Relaxed structures: I-42d SiO2(101) on R-3c InF3(01-12)

4 cells of SiO2(101) on 3 of InF3(01-12), with [010] along [2-1-10]; the film is strained by +4.0% and −1.9% in the plane and +0.3% along its normal. The learned potential PET-MAD placed the film on the substrate, for up to three pairs of terminations. DFT then relaxed up to 6 Å on each side of the interface, with the rest of the substrate held and the rest of the film rigid, and the same atoms of each slab alone.

The interface (90 F, 30 In, 80 O and 40 Si atoms), relaxed in r2SCAN+rVV10:
240
Lattice="5.0827 0 0 0 17.2384 0 0 0 53.76" pbc="T T F"
F 1.65 5.462 7.239
F 1.65 11.208 7.239
F 1.65 16.954 7.239
F 3.549 3.515 8.41
F 3.549 9.261 8.41
F 3.549 15.007 8.41
F 4.266 0.676 8.499
F 4.266 6.422 8.499
F 4.266 12.168 8.499
In 2.543 5.303 8.963
In 2.543 11.05 8.963
In 2.543 16.796 8.963
In 5.052 2.406 9.21
In 5.052 8.152 9.21
In 5.052 13.898 9.21
F 1.706 1.412 9.618
F 1.706 7.158 9.618
F 1.706 12.904 9.618
F 0.923 4.131 9.689
F 0.923 9.877 9.689
F 0.923 15.624 9.689
F 3.249 5.039 10.93
F 3.249 10.785 10.93
F 3.249 16.532 10.93
F 4.193 2.148 11.054
F 4.193 7.894 11.054
F 4.193 13.64 11.054
F 0.872 0.094 12.288
F 1.653 2.966 12.293
F 0.872 5.84 12.288
F 1.653 8.713 12.293
F 0.872 11.586 12.288
F 1.653 14.459 12.293
In 0 1.875 12.893
In 2.541 4.748 12.893
In 0 7.622 12.893
In 2.541 10.495 12.893
In 0 13.368 12.893
In 2.541 16.241 12.893
F 3.409 0.795 13.493
F 4.215 3.668 13.493
F 3.409 6.541 13.493
F 4.215 9.414 13.493
F 3.409 12.287 13.493
F 4.215 15.16 13.493
F 0.805 1.563 14.785
F 1.736 4.436 14.785
F 0.805 7.309 14.785
F 1.736 10.182 14.785
F 0.805 13.055 14.785
F 1.736 15.928 14.785
F 3.409 2.331 16.078
F 4.215 5.204 16.078
F 3.409 8.077 16.078
F 4.215 10.95 16.078
F 3.409 13.823 16.078
F 4.215 16.696 16.078
In 0 1.25 16.678
In 2.541 4.123 16.678
In 0 6.996 16.678
In 2.541 9.87 16.678
In 0 12.743 16.678
In 2.541 15.616 16.678
F 1.673 0.17 17.277
F 0.868 3.043 17.277
F 1.673 5.916 17.277
F 0.868 8.789 17.277
F 1.673 11.662 17.277
F 0.868 14.535 17.277
F 4.277 0.938 18.57
F 3.347 3.811 18.57
F 4.277 6.684 18.57
F 3.347 9.557 18.57
F 4.277 12.43 18.57
F 3.347 15.303 18.57
F 1.673 1.705 19.862
F 0.868 4.579 19.862
F 1.673 7.452 19.862
F 0.868 10.325 19.862
F 1.673 13.198 19.862
F 0.868 16.071 19.862
In 2.547 9.232 20.428
In 2.53 14.999 20.435
In 0.004 0.643 20.458
In 2.539 3.502 20.494
In 0.007 6.354 20.473
In 0.004 12.114 20.478
F 4.333 2.529 20.793
F 3.339 5.377 20.958
F 3.442 16.752 21.023
F 4.176 8.139 21.105
F 3.405 11.02 21.065
F 4.178 13.886 21.051
F 0.903 0.119 22.288
F 1.659 8.915 22.287
F 1.653 14.528 22.281
F 1.856 3.217 22.439
F 0.791 6.183 22.416
F 0.66 11.732 22.453
F 3.775 1.458 22.997
F 4.271 4.066 23.09
F 3.485 16.171 23.739
F 3.957 13.317 23.847
F 3.472 6.758 23.904
F 3.949 9.804 23.907
In 5.045 0.298 24.12
In 2.374 8.468 24.135
In 2.364 14.567 24.196
In 2.994 2.914 24.288
In 0.065 5.479 24.269
In 5.041 11.561 24.405
F 1.408 1.641 24.764
F 0.769 15.761 24.817
F 1.848 4.584 24.852
F 0.826 7.302 24.944
F 1.405 10.112 24.893
F 1.485 12.964 25.031
F 3.956 1.347 25.542
O 4.352 4.059 25.696
O 4.315 11.799 26.246
F 2.927 7.998 26.252
F 2.77 16.14 26.256
Si 4.533 4.044 27.305
Si 4.455 12.504 27.646
O 4.831 14.103 27.618
O 2.183 1.042 27.702
O 4.775 5.624 27.669
O 2.206 9.922 27.73
Si 2.647 16.754 27.729
Si 2.623 8.391 27.792
O 0.645 3.153 27.958
O 3.191 3.505 28.028
O 4.127 16.582 28.331
Si 2.027 2.478 28.446
O 1.488 7.415 28.365
O 3.007 12.408 28.391
O 4.04 8.088 28.478
O 1.565 15.838 28.488
O 0.468 11.758 28.604
Si 0.036 15.326 28.629
Si 5.079 6.851 28.658
Si 1.974 11.218 28.694
O 2.14 2.169 30.045
O 4.865 14.881 30.147
O 4.934 6.335 30.166
O 2.283 10.633 30.161
Si 1.815 2.022 31.627
Si 4.368 6.32 31.671
Si 1.812 10.624 31.687
Si 4.362 14.929 31.669
O 0.574 0.991 31.789
O 3.106 5.314 31.779
O 0.568 9.601 31.801
O 3.104 13.927 31.794
O 1.288 3.447 32.169
O 3.829 7.757 32.169
O 1.288 12.066 32.169
O 3.829 16.376 32.169
O 3.104 1.583 32.556
O 0.562 5.892 32.556
O 3.104 10.202 32.556
O 0.562 14.511 32.556
Si 4.363 0.571 32.669
Si 1.822 4.88 32.669
Si 4.363 9.19 32.669
Si 1.822 13.5 32.669
O 4.851 0.475 34.203
O 2.309 4.784 34.203
O 4.851 9.094 34.203
O 2.309 13.403 34.203
Si 4.362 0.372 35.736
Si 1.821 4.682 35.736
Si 4.362 8.991 35.736
Si 1.821 13.301 35.736
O 0.564 3.667 35.849
O 3.105 7.977 35.849
O 0.564 12.287 35.849
O 3.105 16.596 35.849
O 3.829 1.805 36.24
O 1.288 6.114 36.24
O 3.829 10.424 36.24
O 1.288 14.733 36.24
O 3.104 4.25 36.627
O 0.562 8.559 36.627
O 3.104 12.869 36.627
O 0.562 17.179 36.627
Si 4.363 3.238 36.74
Si 1.822 7.548 36.74
Si 4.363 11.857 36.74
Si 1.822 16.167 36.74
O 4.851 3.142 38.274
O 2.309 7.451 38.274
O 4.851 11.761 38.274
O 2.309 16.071 38.274
Si 4.362 3.039 39.807
Si 1.821 7.349 39.807
Si 4.362 11.659 39.807
Si 1.821 15.968 39.807
O 3.105 2.025 39.919
O 0.564 6.335 39.919
O 3.105 10.644 39.919
O 0.564 14.954 39.919
O 1.288 0.162 40.31
O 3.829 4.472 40.31
O 1.288 8.782 40.31
O 3.829 13.091 40.31
O 0.562 2.608 40.697
O 3.104 6.917 40.697
O 0.562 11.227 40.697
O 3.104 15.537 40.697
Si 1.822 1.596 40.81
Si 4.363 5.905 40.81
Si 1.822 10.215 40.81
Si 4.363 14.525 40.81
O 2.29 1.505 42.367
O 4.838 5.911 42.352
O 2.29 10.124 42.367
O 4.838 14.531 42.352
Si 1.839 1.741 43.891
Si 4.372 5.806 43.897
Si 1.839 10.36 43.891
Si 4.372 14.425 43.897
O 3.045 4.942 44.011
O 3.045 13.562 44.011
O 0.711 0.576 44.245
O 0.711 9.195 44.245
O 1.244 3.137 44.256
O 3.84 7.362 44.323
O 1.244 11.756 44.256
O 3.84 15.981 44.323
Si 4.285 0.22 44.441
Si 4.285 8.839 44.441
O 3.197 1.312 44.743
O 3.197 9.931 44.743
O 0.564 5.539 44.81
O 0.564 14.159 44.81
Si 1.829 4.5 45.072
Si 1.829 13.119 45.072
O 2.301 4.234 46.508
O 2.301 12.853 46.508

The strained slab of I-42d SiO2(101) alone (80 O and 40 Si atoms), relaxed in r2SCAN+rVV10:
120
Lattice="5.0827 0 0 0 17.2384 0 0 0 33.6" pbc="T T F"
O 3.635 4.159 6.819
O 3.636 12.778 6.819
O 2.454 1.938 7.955
Si 2.6 3.559 7.981
O 1.097 4.185 7.991
Si 4.662 4.767 7.984
O 4.75 6.392 7.981
O 2.455 10.558 7.955
Si 2.601 12.178 7.981
O 1.098 12.805 7.991
Si 4.663 13.386 7.984
O 4.75 15.011 7.981
O 0.943 8.549 8.979
O 0.943 17.168 8.98
Si 2.259 0.853 9.155
O 3.64 4.144 9.155
Si 4.802 7.508 9.168
O 3.48 8.425 9.223
Si 2.259 9.472 9.155
O 3.642 12.764 9.155
Si 4.802 16.128 9.168
O 3.48 17.045 9.223
O 2.207 1.824 10.458
O 4.916 6.582 10.498
O 2.207 10.443 10.457
O 4.916 15.202 10.498
Si 1.806 1.991 12.014
Si 4.366 6.339 12
Si 1.806 10.61 12.013
Si 4.366 14.959 12
O 3.108 5.323 12.124
O 3.108 13.942 12.124
O 0.55 0.99 12.15
O 0.55 9.61 12.15
O 1.281 3.449 12.513
O 3.823 7.758 12.513
O 1.281 12.068 12.513
O 3.823 16.378 12.513
O 3.097 1.585 12.9
O 0.556 5.894 12.9
O 3.097 10.204 12.9
O 0.556 14.513 12.9
Si 4.356 0.573 13.013
Si 1.815 4.882 13.013
Si 4.356 9.192 13.013
Si 1.815 13.502 13.013
O 4.844 0.476 14.547
O 2.303 4.786 14.547
O 4.844 9.096 14.547
O 2.303 13.405 14.547
Si 4.356 0.374 16.08
Si 1.814 4.684 16.08
Si 4.356 8.993 16.08
Si 1.814 13.303 16.08
O 0.557 3.669 16.192
O 3.098 7.979 16.192
O 0.557 12.289 16.192
O 3.098 16.598 16.192
O 3.823 1.807 16.584
O 1.281 6.116 16.584
O 3.823 10.426 16.584
O 1.281 14.735 16.584
O 3.097 4.252 16.97
O 0.556 8.561 16.97
O 3.097 12.871 16.97
O 0.556 17.181 16.97
Si 4.356 3.24 17.083
Si 1.815 7.55 17.083
Si 4.356 11.859 17.083
Si 1.815 16.169 17.083
O 4.844 3.144 18.617
O 2.303 7.453 18.617
O 4.844 11.763 18.617
O 2.303 16.073 18.617
Si 4.356 3.041 20.15
Si 1.814 7.351 20.15
Si 4.356 11.66 20.15
Si 1.814 15.97 20.15
O 3.098 2.027 20.263
O 0.557 6.337 20.263
O 3.098 10.646 20.263
O 0.557 14.956 20.263
O 1.281 0.164 20.654
O 3.823 4.474 20.654
O 1.281 8.784 20.654
O 3.823 13.093 20.654
O 0.556 2.61 21.041
O 3.097 6.919 21.041
O 0.556 11.229 21.041
O 3.097 15.538 21.041
Si 1.815 1.598 21.154
Si 4.356 5.907 21.154
Si 1.815 10.217 21.154
Si 4.356 14.527 21.154
O 2.283 1.506 22.71
O 4.831 5.913 22.696
O 2.283 10.126 22.71
O 4.831 14.533 22.696
Si 1.833 1.742 24.235
Si 4.365 5.808 24.24
Si 1.833 10.362 24.235
Si 4.365 14.427 24.24
O 3.038 4.944 24.354
O 3.038 13.564 24.354
O 0.704 0.578 24.588
O 1.237 3.139 24.599
O 0.704 9.197 24.588
O 1.237 11.758 24.599
O 3.833 7.364 24.666
O 3.833 15.983 24.666
Si 4.279 0.222 24.785
Si 4.279 8.841 24.785
O 3.19 1.314 25.087
O 3.19 9.933 25.087
O 0.557 5.541 25.153
O 0.557 14.16 25.153
Si 1.822 4.502 25.415
Si 1.822 13.121 25.415
O 2.294 4.236 26.852
O 2.294 12.855 26.852

The interface (90 F, 30 In, 80 O and 40 Si atoms), relaxed in r2SCAN+rVV10:
240
Lattice="5.0827 0 0 0 17.2384 0 0 0 53.76" pbc="T T F"
F 1.65 5.462 6.74
F 1.65 11.208 6.74
F 1.65 16.954 6.74
F 3.549 3.515 7.911
F 3.549 9.261 7.911
F 3.549 15.007 7.911
F 4.266 0.676 8
F 4.266 6.422 8
F 4.266 12.168 8
In 2.543 5.303 8.464
In 2.543 11.05 8.464
In 2.543 16.796 8.464
In 5.052 2.406 8.711
In 5.052 8.152 8.711
In 5.052 13.898 8.711
F 1.706 1.412 9.119
F 1.706 7.158 9.119
F 1.706 12.904 9.119
F 0.923 4.131 9.19
F 0.923 9.877 9.19
F 0.923 15.624 9.19
F 3.249 5.039 10.431
F 3.249 10.785 10.431
F 3.249 16.532 10.431
F 4.193 2.148 10.555
F 4.193 7.894 10.555
F 4.193 13.64 10.555
F 0.872 0.094 11.789
F 1.653 2.966 11.794
F 0.872 5.84 11.789
F 1.653 8.713 11.794
F 0.872 11.586 11.789
F 1.653 14.459 11.794
In 0 1.875 12.394
In 2.541 4.748 12.394
In 0 7.622 12.394
In 2.541 10.495 12.394
In 0 13.368 12.394
In 2.541 16.241 12.394
F 3.409 0.795 12.994
F 4.215 3.668 12.994
F 3.409 6.541 12.994
F 4.215 9.414 12.994
F 3.409 12.287 12.994
F 4.215 15.16 12.994
F 0.805 1.563 14.287
F 1.736 4.436 14.287
F 0.805 7.309 14.287
F 1.736 10.182 14.287
F 0.805 13.055 14.287
F 1.736 15.928 14.287
F 3.409 2.331 15.579
F 4.215 5.204 15.579
F 3.409 8.077 15.579
F 4.215 10.95 15.579
F 3.409 13.823 15.579
F 4.215 16.696 15.579
In 0 1.25 16.179
In 2.541 4.123 16.179
In 0 6.996 16.179
In 2.541 9.87 16.179
In 0 12.743 16.179
In 2.541 15.616 16.179
F 1.673 0.17 16.779
F 0.868 3.043 16.779
F 1.673 5.916 16.779
F 0.868 8.789 16.779
F 1.673 11.662 16.779
F 0.868 14.535 16.779
F 4.277 0.938 18.071
F 3.347 3.811 18.071
F 4.277 6.684 18.071
F 3.347 9.557 18.071
F 4.277 12.43 18.071
F 3.347 15.303 18.071
F 1.673 1.705 19.364
F 0.868 4.579 19.364
F 1.673 7.452 19.364
F 0.868 10.325 19.364
F 1.673 13.198 19.364
F 0.868 16.071 19.364
In 2.548 9.226 19.939
In 0.005 12.118 19.918
In 2.544 15.005 19.933
In 0.011 0.64 19.975
In 2.539 3.506 19.984
In 5.074 6.347 19.999
F 3.284 5.383 20.408
F 4.218 2.414 20.537
F 4.21 8.182 20.575
F 3.479 11.002 20.59
F 4.177 13.867 20.575
F 3.429 16.76 20.571
F 1.766 3.006 21.839
F 0.853 11.817 21.811
F 1.74 14.611 21.807
F 0.765 0.224 21.875
F 0.537 6.1 21.95
F 1.845 9.245 21.898
F 3.984 4.255 22.746
F 3.404 12.571 23.151
F 4.401 15.364 23.169
F 3.676 1.284 23.453
F 2.967 6.82 23.538
In 0.023 11.562 23.632
In 2.635 14.422 23.636
F 0.333 7.897 23.73
In 2.626 3.071 23.761
In 2.205 8.663 23.839
In 0.172 0.012 23.854
F 3.827 9.982 23.946
In 4.731 5.779 23.996
F 1.303 4.623 24.179
F 2.054 16.256 24.197
F 0.979 13.276 24.322
F 1.172 1.746 24.411
F 1.362 10.442 24.648
O 3.576 4.138 25.334
F 3.452 13.558 25.645
O 4.896 16.47 25.677
O 4.95 6.563 25.917
F 2.043 8.106 25.954
F 1.524 3.34 26.706
Si 2.768 4.332 26.709
Si 1.121 6.968 26.757
O 1.629 14.752 26.873
O 2.199 5.814 27.033
Si 0.384 15.842 26.991
Si 3.042 14.065 27.155
O 4.234 14.992 27.663
O 3.631 3.905 28.007
O 0.765 7.791 28.113
O 3.073 12.735 28.069
O 0.847 16.914 28.11
Si 3.686 3.751 29.593
Si 1.236 8.02 29.638
Si 3.472 12.445 29.635
Si 1.161 16.735 29.675
O 2.641 7.251 29.804
O 4.613 11.314 29.842
O 2.35 15.644 29.827
O 4.792 2.614 29.894
O 1.455 9.575 30.024
O 1.672 0.879 30.303
O 2.25 3.4 30.272
O 4.179 5.131 30.278
O 2.082 12.066 30.349
O 4.103 13.767 30.3
O 4.914 16.26 30.465
O 0.087 7.492 30.647
Si 0.923 10.974 30.618
Si 1.095 2.342 30.659
Si 3.808 6.63 30.716
Si 3.669 15.27 30.68
O 0.705 2.368 32.23
O 3.246 6.678 32.23
O 0.705 10.988 32.23
O 3.246 15.297 32.23
Si 1.193 2.266 33.763
Si 3.734 6.576 33.763
Si 1.193 10.885 33.763
Si 3.734 15.195 33.763
O 2.45 1.252 33.876
O 4.992 5.561 33.876
O 2.45 9.871 33.876
O 4.992 14.181 33.876
O 1.726 3.699 34.267
O 4.268 8.008 34.267
O 1.726 12.318 34.267
O 4.268 16.627 34.267
O 4.993 1.834 34.653
O 2.452 6.144 34.653
O 4.993 10.454 34.653
O 2.452 14.763 34.653
Si 3.734 0.823 34.767
Si 1.192 5.132 34.767
Si 3.734 9.442 34.767
Si 1.192 13.751 34.767
O 3.246 0.726 36.3
O 0.705 5.036 36.3
O 3.246 9.345 36.3
O 0.705 13.655 36.3
Si 3.734 0.624 37.833
Si 1.193 4.933 37.833
Si 3.734 9.243 37.833
Si 1.193 13.553 37.833
O 2.45 3.919 37.946
O 4.992 8.229 37.946
O 2.45 12.538 37.946
O 4.992 16.848 37.946
O 4.268 2.056 38.337
O 1.726 6.366 38.337
O 4.268 10.676 38.337
O 1.726 14.985 38.337
O 2.452 0.192 38.724
O 4.993 4.502 38.724
O 2.452 8.811 38.724
O 4.993 13.121 38.724
Si 3.734 3.49 38.837
Si 1.192 7.8 38.837
Si 3.734 12.109 38.837
Si 1.192 16.419 38.837
O 3.246 3.394 40.371
O 0.705 7.703 40.371
O 3.246 12.013 40.371
O 0.705 16.322 40.371
Si 1.427 7.967 41.782
Si 1.427 16.587 41.782
O 1.894 0.871 41.916
O 0.111 2.779 41.947
Si 3.842 3.637 41.856
O 1.894 9.49 41.916
O 0.111 11.399 41.947
Si 3.842 12.256 41.856
O 4.368 5.15 42.145
O 2.71 7.062 42.065
O 4.368 13.77 42.145
O 2.71 15.681 42.065
Si 1.361 2.164 42.735
Si 1.361 10.784 42.735
O 2.632 3.177 42.871
Si 3.947 6.478 42.926
O 0.199 7.655 42.95
O 2.632 11.796 42.871
Si 3.947 15.098 42.926
O 0.199 16.274 42.95
O 0.715 1.56 44.101
O 0.715 10.179 44.101
O 3.664 6.169 44.444
O 3.664 14.788 44.444
Si 0.632 0.009 44.567
Si 0.632 8.628 44.567
O 2.106 8.127 44.772
O 2.106 16.746 44.772
O 4.537 8.309 45.545
O 4.537 16.928 45.545
Si 3.236 7.255 45.665
Si 3.236 15.874 45.665
O 2.761 6.743 47.015
O 2.761 15.362 47.015

The strained slab of I-42d SiO2(101) alone (80 O and 40 Si atoms), relaxed in r2SCAN+rVV10:
120
Lattice="5.0827 0 0 0 17.2384 0 0 0 34.56" pbc="T T F"
O 0.191 7.75 6.572
O 0.222 16.38 6.553
Si 0.623 7.196 7.901
Si 0.612 15.818 7.892
O 1.874 6.056 8.057
O 1.83 14.648 8.081
O 4.549 6.335 8.809
O 4.508 14.996 8.792
Si 3.115 5.732 8.93
Si 3.094 14.356 8.937
O 1.092 8.223 9.165
O 1.092 16.837 9.16
O 3.239 4.203 9.444
O 3.25 12.826 9.443
O 0.047 2.6 10.74
O 2.665 6.748 10.675
Si 1.365 7.915 10.679
O 0.05 11.22 10.741
O 2.652 15.357 10.673
Si 1.358 16.535 10.675
Si 3.868 3.62 10.824
Si 3.873 12.242 10.823
O 1.787 0.625 11.476
O 0.112 7.355 11.548
O 1.791 9.248 11.477
O 0.1 15.984 11.537
O 2.614 3.01 11.618
O 2.615 11.635 11.616
Si 1.266 2.144 11.729
O 4.38 4.918 11.654
Si 1.269 10.766 11.729
O 4.381 13.541 11.655
Si 3.908 6.441 11.786
Si 3.9 15.063 11.784
O 0.697 2.375 13.23
O 3.239 6.684 13.23
O 0.697 10.994 13.23
O 3.239 15.304 13.23
Si 1.186 2.272 14.763
Si 3.727 6.582 14.763
Si 1.186 10.892 14.763
Si 3.727 15.201 14.763
O 2.443 1.258 14.876
O 4.984 5.568 14.876
O 2.443 9.877 14.876
O 4.984 14.187 14.876
O 1.719 3.705 15.267
O 4.26 8.015 15.267
O 1.719 12.324 15.267
O 4.26 16.634 15.267
O 4.986 1.841 15.653
O 2.444 6.15 15.653
O 4.986 10.46 15.653
O 2.444 14.77 15.653
Si 3.726 0.829 15.766
Si 1.185 5.138 15.766
Si 3.726 9.448 15.766
Si 1.185 13.758 15.766
O 3.239 0.733 17.3
O 0.697 5.042 17.3
O 3.239 9.352 17.3
O 0.697 13.661 17.3
Si 3.727 0.63 18.833
Si 1.186 4.94 18.833
Si 3.727 9.249 18.833
Si 1.186 13.559 18.833
O 2.443 3.926 18.946
O 4.984 8.235 18.946
O 2.443 12.545 18.946
O 4.984 16.854 18.946
O 4.26 2.063 19.337
O 1.719 6.372 19.337
O 4.26 10.682 19.337
O 1.719 14.992 19.337
O 2.444 0.198 19.724
O 4.986 4.508 19.724
O 2.444 8.818 19.724
O 4.986 13.127 19.724
Si 3.726 3.496 19.837
Si 1.185 7.806 19.837
Si 3.726 12.116 19.837
Si 1.185 16.425 19.837
O 3.239 3.4 21.371
O 0.697 7.71 21.371
O 3.239 12.019 21.371
O 0.697 16.329 21.371
Si 1.419 7.974 22.782
Si 1.419 16.593 22.782
O 1.887 0.877 22.916
O 0.103 2.786 22.947
Si 3.834 3.643 22.856
O 1.887 9.497 22.916
O 0.103 11.405 22.947
Si 3.834 12.262 22.856
O 4.361 5.157 23.145
O 2.703 7.068 23.064
O 4.361 13.776 23.145
O 2.703 15.688 23.064
Si 1.353 2.171 23.735
Si 1.353 10.79 23.735
O 2.624 3.183 23.871
Si 3.939 6.485 23.926
O 0.192 7.661 23.95
O 2.624 11.802 23.871
Si 3.939 15.104 23.926
O 0.192 16.28 23.95
O 0.708 1.566 25.101
O 0.708 10.185 25.101
O 3.657 6.175 25.444
O 3.657 14.794 25.444
Si 0.625 0.016 25.567
Si 0.625 8.635 25.567
O 2.099 8.134 25.771
O 2.099 16.753 25.771
O 4.53 8.315 26.544
O 4.53 16.934 26.544
Si 3.229 7.261 26.665
Si 3.229 15.881 26.665
O 2.753 6.749 28.014
O 2.753 15.368 28.014
